Relaxed structures: Pm-3m TiRu(110) on P63/mmc LiO(11-20)

3 cells of TiRu(110) on 1 of LiO(11-20), with [1-11] along [1-100]; the film is strained by +1.2% and +0.8% in the plane and −0.6% along its normal. The learned potential PET-MAD placed the film on the substrate, for up to three pairs of terminations. DFT then relaxed up to 6 Å on each side of the interface, with the rest of the substrate held and the rest of the film rigid, and the same atoms of each slab alone.

The interface (44 Li, 44 O, 18 Ru and 18 Ti atoms), relaxed in r2SCAN+rVV10:
124
Lattice="5.3701 0 0 0 7.5624 0 0 0 43.2" pbc="T T F"
Li 3.24 1.89 7.206
Li 2.137 5.669 7.207
O 3.799 6.433 7.249
O 1.577 1.129 7.258
O 1.579 2.653 7.252
O 3.803 4.911 7.254
Li 5.37 0.001 7.415
Li 0.002 3.781 7.417
Li 2.681 0.004 8.722
O 4.364 1.132 8.693
O 4.367 2.649 8.693
Li 2.687 3.78 8.724
O 1.013 4.912 8.691
O 1.008 6.43 8.692
Li 0.817 1.892 8.796
Li 4.557 5.673 8.794
O 1.757 1.125 10.313
Li 3.542 1.89 10.294
O 1.758 2.655 10.312
O 3.617 4.906 10.312
Li 1.828 5.672 10.294
O 3.615 6.437 10.312
Li 5.367 0.002 10.357
Li 5.37 3.781 10.357
Li 2.685 0 11.841
O 4.475 1.121 11.841
Li 0.895 1.891 11.841
O 4.475 2.66 11.841
Li 2.685 3.781 11.841
O 0.895 4.902 11.841
Li 4.475 5.672 11.841
O 0.895 6.441 11.841
Li 0 0 13.392
O 1.79 1.121 13.392
Li 3.58 1.891 13.392
O 1.79 2.66 13.392
Li 0 3.781 13.392
O 3.58 4.902 13.392
Li 1.79 5.672 13.392
O 3.58 6.441 13.392
Li 2.685 0 14.942
O 4.475 1.121 14.942
Li 0.895 1.891 14.942
O 4.475 2.66 14.942
Li 2.685 3.781 14.942
O 0.895 4.902 14.942
Li 4.475 5.672 14.942
O 0.895 6.441 14.942
Li 0 0 16.492
O 1.79 1.121 16.492
Li 3.58 1.891 16.492
O 1.79 2.66 16.492
Li 0 3.781 16.492
O 3.58 4.902 16.492
Li 1.79 5.672 16.492
O 3.58 6.441 16.492
Li 2.685 0 18.042
O 4.475 1.121 18.042
Li 0.895 1.891 18.042
O 4.475 2.66 18.042
Li 2.685 3.781 18.042
O 0.895 4.902 18.042
Li 4.475 5.672 18.042
O 0.895 6.441 18.042
O 3.532 4.895 19.406
Li 5.266 3.794 19.496
O 3.589 6.393 19.539
O 1.74 1.165 19.627
Li 1.789 5.668 19.622
Li 3.624 1.824 19.707
O 1.831 2.686 19.669
Li 5.284 7.555 19.679
Li 2.732 7.544 20.828
Li 2.922 3.869 20.929
Li 0.455 2.048 20.966
Li 4.545 5.44 21.09
O 4.372 0.823 21.183
O 1.01 6.372 21.248
O 4.771 3.556 21.366
O 1.988 5.324 21.764
Li 4.029 2.172 22.45
Li 5.261 7.474 22.536
Li 0.635 4.17 22.687
Li 2.45 6.569 23.025
O 1.922 3.135 23.915
O 3.928 7.347 23.952
O 4.75 4.841 24.06
O 1.174 7.514 24.061
Ti 3.354 3.929 25.044
Ti 1.573 1.559 25.065
Ti 5.16 6.476 25.122
Ru 4.099 1.457 25.431
Ru 0.683 3.996 25.46
Ru 2.511 6.645 25.474
Ru 0.673 0.205 27.443
Ti 5.157 2.738 27.372
Ru 2.471 2.759 27.434
Ti 1.59 5.244 27.382
Ru 4.263 5.26 27.424
Ti 3.365 0.231 27.45
Ti 1.569 1.485 29.54
Ti 3.371 3.997 29.533
Ti 5.162 6.514 29.538
Ru 4.262 1.483 29.591
Ru 0.681 3.999 29.585
Ru 2.474 6.521 29.593
Ru 0.684 0.22 31.683
Ti 3.366 0.221 31.709
Ru 2.474 2.741 31.683
Ti 5.156 2.742 31.709
Ti 1.576 5.263 31.709
Ru 4.264 5.261 31.683
Ru 4.265 1.481 33.841
Ru 0.684 4.002 33.841
Ru 2.474 6.522 33.841
Ti 1.579 1.485 33.908
Ti 3.369 4.006 33.908
Ti 5.159 6.527 33.908
Ru 0.689 0.219 35.849
Ru 2.479 2.74 35.849
Ru 4.269 5.261 35.849
Ti 3.37 0.227 36.012
Ti 5.16 2.748 36.012
Ti 1.58 5.268 36.012

The slab of P63/mmc LiO(11-20) alone (44 Li and 44 O atoms), relaxed in r2SCAN+rVV10:
88
Lattice="5.3701 0 0 0 7.5624 0 0 0 28.8" pbc="T T F"
O 1.577 1.129 6.708
Li 3.24 1.89 6.657
O 1.579 2.653 6.702
O 3.803 4.911 6.704
Li 2.137 5.669 6.657
O 3.799 6.433 6.699
Li 5.37 0.001 6.865
Li 0.002 3.781 6.867
O 4.364 1.132 8.143
O 4.367 2.649 8.144
O 1.013 4.912 8.141
O 1.008 6.43 8.142
Li 2.681 0.004 8.173
Li 0.817 1.892 8.246
Li 2.687 3.78 8.175
Li 4.557 5.673 8.244
Li 3.542 1.89 9.745
Li 1.828 5.672 9.745
Li 5.367 0.002 9.808
O 1.757 1.125 9.763
O 1.758 2.655 9.762
Li 5.37 3.781 9.808
O 3.617 4.906 9.762
O 3.615 6.437 9.762
Li 2.685 0 11.292
O 4.475 1.121 11.292
Li 0.895 1.891 11.292
O 4.475 2.66 11.292
Li 2.685 3.781 11.292
O 0.895 4.902 11.292
Li 4.475 5.672 11.292
O 0.895 6.441 11.292
Li 0 0 12.842
O 1.79 1.121 12.842
Li 3.58 1.891 12.842
O 1.79 2.66 12.842
Li 0 3.781 12.842
O 3.58 4.902 12.842
Li 1.79 5.672 12.842
O 3.58 6.441 12.842
Li 2.685 0 14.392
O 4.475 1.121 14.392
Li 0.895 1.891 14.392
O 4.475 2.66 14.392
Li 2.685 3.781 14.392
O 0.895 4.902 14.392
Li 4.475 5.672 14.392
O 0.895 6.441 14.392
Li 0 0 15.942
O 1.79 1.121 15.942
Li 3.58 1.891 15.942
O 1.79 2.66 15.942
Li 0 3.781 15.942
O 3.58 4.902 15.942
Li 1.79 5.672 15.942
O 3.58 6.441 15.942
Li 2.685 0 17.493
O 4.475 1.121 17.493
Li 0.895 1.891 17.493
O 4.475 2.66 17.493
Li 2.685 3.781 17.493
O 0.895 4.902 17.493
Li 4.475 5.672 17.493
O 0.895 6.441 17.493
Li 5.369 0 19.01
O 1.754 1.125 19.02
O 1.754 2.656 19.02
Li 0 3.781 19.01
O 3.615 4.907 19.02
O 3.615 6.437 19.02
Li 3.538 1.891 19.057
Li 1.831 5.672 19.057
Li 0.823 1.891 20.553
Li 4.546 5.672 20.554
Li 2.684 0.001 20.654
O 4.364 1.13 20.655
O 4.364 2.651 20.655
Li 2.685 3.781 20.655
O 1.004 4.911 20.656
O 1.004 6.433 20.655
Li 5.369 0 21.935
Li 5.369 3.781 21.935
O 1.589 1.126 22.085
O 1.588 2.655 22.085
O 3.78 4.907 22.086
O 3.78 6.436 22.086
Li 3.252 1.89 22.165
Li 2.117 5.672 22.165

The strained slab of Pm-3m TiRu(110) alone (18 Ru and 18 Ti atoms), relaxed in r2SCAN+rVV10:
36
Lattice="5.3701 0 0 0 7.5624 0 0 0 24" pbc="T T F"
Ti 1.558 1.491 6.636
Ti 3.348 4.013 6.636
Ti 5.139 6.533 6.635
Ru 4.249 1.48 6.79
Ru 0.667 4.002 6.79
Ru 2.458 6.523 6.79
Ru 0.664 0.224 8.8
Ti 3.348 0.224 8.752
Ru 2.454 2.745 8.8
Ti 5.137 2.746 8.752
Ti 1.556 5.266 8.753
Ru 4.244 5.266 8.8
Ti 1.558 1.485 10.925
Ru 4.244 1.484 10.94
Ru 0.664 4.004 10.94
Ti 3.348 4.005 10.925
Ru 2.454 6.525 10.94
Ti 5.138 6.526 10.926
Ru 0.664 0.223 13.046
Ru 2.454 2.744 13.046
Ru 4.244 5.265 13.046
Ti 3.347 0.224 13.072
Ti 5.137 2.745 13.072
Ti 1.557 5.266 13.072
Ru 4.245 1.484 15.204
Ru 0.665 4.005 15.204
Ru 2.455 6.526 15.204
Ti 1.559 1.488 15.272
Ti 3.349 4.009 15.272
Ti 5.139 6.53 15.272
Ru 0.67 0.222 17.212
Ru 2.46 2.743 17.212
Ru 4.25 5.264 17.212
Ti 3.351 0.23 17.375
Ti 5.141 2.751 17.375
Ti 1.561 5.272 17.375
